Relaxed point defects in InSe (P-6m2)

Each is one defect in a periodic cell, named by the atoms that it adds and removes. Nearby atoms may have rearranged, and its site needn't be the most stable one. Unless it was free, the lattice is the bulk crystal's, which may come from another functional.

Cd in place of one In atom (CdIn27Se28, charge +1), relaxed in r2SCAN+rVV10:
56
Lattice="8.0379 6.961 0 -2.0095 10.4416 0 0 0 16.8363" pbc="T T T"
In 2.032 3.428 1.414
In -0.01 6.927 1.418
In 4.031 6.92 1.427
In 2.005 10.363 1.422
In 6.073 10.394 1.425
In 4.004 13.9 1.415
Se 4.031 11.549 2.612
Se 0.045 4.586 2.662
Se 4.026 4.612 2.681
Se 1.99 8.049 2.677
Se 5.825 8.198 2.81
Cd -1.983 10.405 2.807
Se 0.242 11.683 2.817
Se 6.013 14.79 2.804
Se 2.004 3.538 5.773
Se -0.005 6.999 5.773
Se 3.996 7.005 5.777
Se 2.03 10.469 5.782
Se 6.021 10.512 5.768
Se 3.989 13.953 5.78
Se -0.005 0.044 5.851
In -0.01 2.429 7.033
In 5.971 5.823 7.032
In 0.043 9.305 7.037
In 4.041 9.325 7.05
In 1.984 12.796 7.045
In 6.015 12.829 7.045
In 1.997 5.854 7.05
In -0.009 2.487 9.818
In 2 5.845 9.825
In 5.924 5.792 9.813
In 0.094 9.276 9.817
In 4.051 9.326 9.828
In 1.98 12.787 9.824
In 6.014 12.832 9.827
Se -0.006 0.042 10.986
Se 2.01 3.534 11.116
Se -0.001 6.992 11.112
Se 3.995 7.004 11.107
Se 2.04 10.469 11.106
Se 6.022 10.517 11.122
Se 3.985 13.945 11.101
In -1.999 10.412 13.771
Se 5.844 8.191 14.067
Se 0.211 11.666 14.05
Se 6.012 14.823 14.054
Se 0.025 4.613 14.186
Se 4.011 4.592 14.167
Se 2.02 8.052 14.177
Se 4.032 11.544 14.251
In 1.997 3.462 15.479
In 0.027 6.945 15.479
In 4.017 6.875 15.484
In 2.026 10.339 15.489
In 6.087 10.433 15.496
In 3.971 13.896 15.486

Cd in place of one In atom (CdIn27Se28, atomic moments summing to 0.6 μB), relaxed in r2SCAN+rVV10:
56
Lattice="8.0379 6.961 0 -2.0095 10.4416 0 0 0 16.8363" pbc="T T T"
In 2.01 3.471 1.398
In 0.004 6.949 1.392
In 4.029 6.952 1.386
In -2.003 10.429 1.398
In 2.013 10.434 1.391
In 6.032 10.428 1.398
In 4.029 13.912 1.382
Se 0.002 4.624 2.67
Se 4.028 4.625 2.652
Se 2.016 8.103 2.655
Se 6.036 8.102 2.668
Se 0.004 11.584 2.668
Se 4.021 11.59 2.658
Se 6.034 15.061 2.663
Se 2.068 3.551 5.83
Se 0.015 6.986 5.765
Se 4.026 7.017 5.783
Se 1.976 10.471 5.767
Se 5.962 10.523 5.82
Se 4.015 13.958 5.754
Se 6.014 17.367 5.826
Cd -0.005 2.36 6.906
In 6.002 5.816 7.049
In 2.023 5.864 7.048
In -0.001 9.296 7.049
In 3.986 9.338 7.045
In 2.036 12.788 7.037
In 6.025 12.838 7.036
In -0.006 2.359 9.767
In 5.989 5.815 9.835
In 2.013 5.878 9.831
In 0.02 9.303 9.832
In 3.986 9.319 9.828
In 2.044 12.784 9.823
In 6.025 12.848 9.82
Se 2.004 3.513 11.028
Se 8.027 6.999 11.039
Se 6.03 10.487 11.034
Se -0.002 6.996 11.127
Se 4.017 7.008 11.125
Se 2.002 10.479 11.125
Se 4.016 13.952 11.135
Se 0.001 4.62 14.166
Se 4.015 4.62 14.166
Se 2.014 8.107 14.173
Se 6.036 8.105 14.163
Se 0.001 11.588 14.169
Se 4.03 11.578 14.165
Se 6.034 15.071 14.17
In 2.006 3.47 15.445
In 0.006 6.948 15.439
In 4.027 6.949 15.434
In -2.006 10.435 15.445
In 2.015 10.436 15.439
In 6.034 10.426 15.444
In 4.023 13.909 15.43

Cd in place of one In atom (CdIn63Se64, charge -1), relaxed in r2SCAN+rVV10:
128
Lattice="16.0758 0 0 8.0379 13.9221 0 0 0 16.8363" pbc="T T T"
In 3.97 0.024 1.408
In 12.094 0.026 1.406
In 2.012 3.417 1.406
In 14.059 3.416 1.41
In 6.019 3.47 1.392
In 10.05 3.47 1.393
In 12.05 6.95 1.386
In 16.072 6.943 1.392
In 4.017 6.952 1.383
In 8.034 6.962 1.392
In 14.054 10.438 1.392
In 18.087 10.438 1.391
In 6.073 10.457 1.407
In 9.991 10.457 1.406
In 16.07 13.916 1.384
Cd 8.032 13.913 1.462
Se 16.074 4.626 2.646
Se 12.046 11.597 2.644
Se 20.095 11.599 2.643
Se 10.031 1.15 2.654
Se 2.047 1.177 2.736
Se 6.035 1.15 2.653
Se 14.017 1.176 2.737
Se 4.018 4.644 2.652
Se 8.035 4.635 2.652
Se 12.052 4.643 2.655
Se 6.016 8.107 2.653
Se 10.052 8.108 2.654
Se 14.061 8.113 2.657
Se 18.082 8.113 2.656
Se 8.033 11.544 2.738
Se 16.071 11.595 2.657
Se 0.001 0.003 5.748
Se 4.024 -0.001 5.756
Se 8.039 0 5.759
Se 12.054 -0.001 5.755
Se 6.03 3.483 5.753
Se 10.049 3.483 5.753
Se 14.069 3.488 5.754
Se 18.086 3.488 5.755
Se 8.039 6.964 5.754
Se 12.06 6.965 5.759
Se 16.077 6.965 5.756
Se 20.094 6.965 5.759
Se 10.053 10.443 5.754
Se 14.068 10.444 5.755
Se 18.085 10.444 5.755
Se 22.1 10.443 5.754
In 4.016 2.322 7.021
In 8.038 2.324 7.023
In 12.06 2.322 7.02
In 16.076 2.321 7.021
In 6.029 5.803 7.023
In 10.047 5.803 7.023
In 14.069 5.802 7.028
In 18.084 5.802 7.028
In 8.038 9.288 7.02
In 12.057 9.287 7.028
In 16.076 9.285 7.026
In 20.095 9.287 7.028
In 10.046 12.765 7.022
In 14.065 12.762 7.028
In 18.087 12.763 7.028
In 22.106 12.766 7.021
In 4.017 2.321 9.81
In 8.039 2.324 9.812
In 12.061 2.322 9.81
In 16.076 2.323 9.81
In 6.03 5.802 9.812
In 10.047 5.803 9.811
In 14.069 5.803 9.814
In 18.084 5.803 9.814
In 8.038 9.288 9.81
In 12.058 9.285 9.814
In 16.076 9.284 9.814
In 20.094 9.285 9.814
In 10.048 12.764 9.81
In 14.066 12.762 9.814
In 18.087 12.762 9.814
In 22.105 12.764 9.81
Se 0.001 0.003 11.08
Se 4.021 0.002 11.082
Se 8.039 0.004 11.082
Se 12.058 0.003 11.082
Se 2.01 3.484 11.083
Se 6.028 3.483 11.081
Se 10.05 3.483 11.081
Se 14.068 3.484 11.083
Se 4.021 6.964 11.082
Se 8.039 6.966 11.08
Se 12.057 6.963 11.082
Se 16.077 6.965 11.086
Se 10.049 10.445 11.082
Se 14.068 10.444 11.087
Se 18.085 10.444 11.087
Se 22.104 10.445 11.082
Se 1.997 1.148 14.148
Se 14.069 1.149 14.149
Se 8.032 11.603 14.148
Se 6.019 1.15 14.171
Se 10.045 1.151 14.172
Se 4.011 4.632 14.171
Se 8.035 4.634 14.174
Se 12.06 4.631 14.174
Se 16.073 4.626 14.186
Se 6.023 8.12 14.172
Se 10.044 8.119 14.173
Se 14.065 8.115 14.172
Se 18.078 8.116 14.17
Se 12.047 11.599 14.186
Se 16.069 11.591 14.169
Se 20.093 11.599 14.186
In 12.078 0.012 15.449
In 2.007 3.439 15.448
In 6.019 3.47 15.439
In 10.049 3.472 15.44
In 16.072 6.947 15.443
In 4.015 6.953 15.436
In 8.033 6.961 15.44
In 12.051 6.953 15.438
In 14.055 10.437 15.443
In 18.083 10.437 15.442
In 10.013 10.452 15.449
In 16.069 13.916 15.436
In 3.985 0.011 15.451
In 14.062 3.439 15.453
In 6.05 10.452 15.45
In 24.107 13.915 15.566
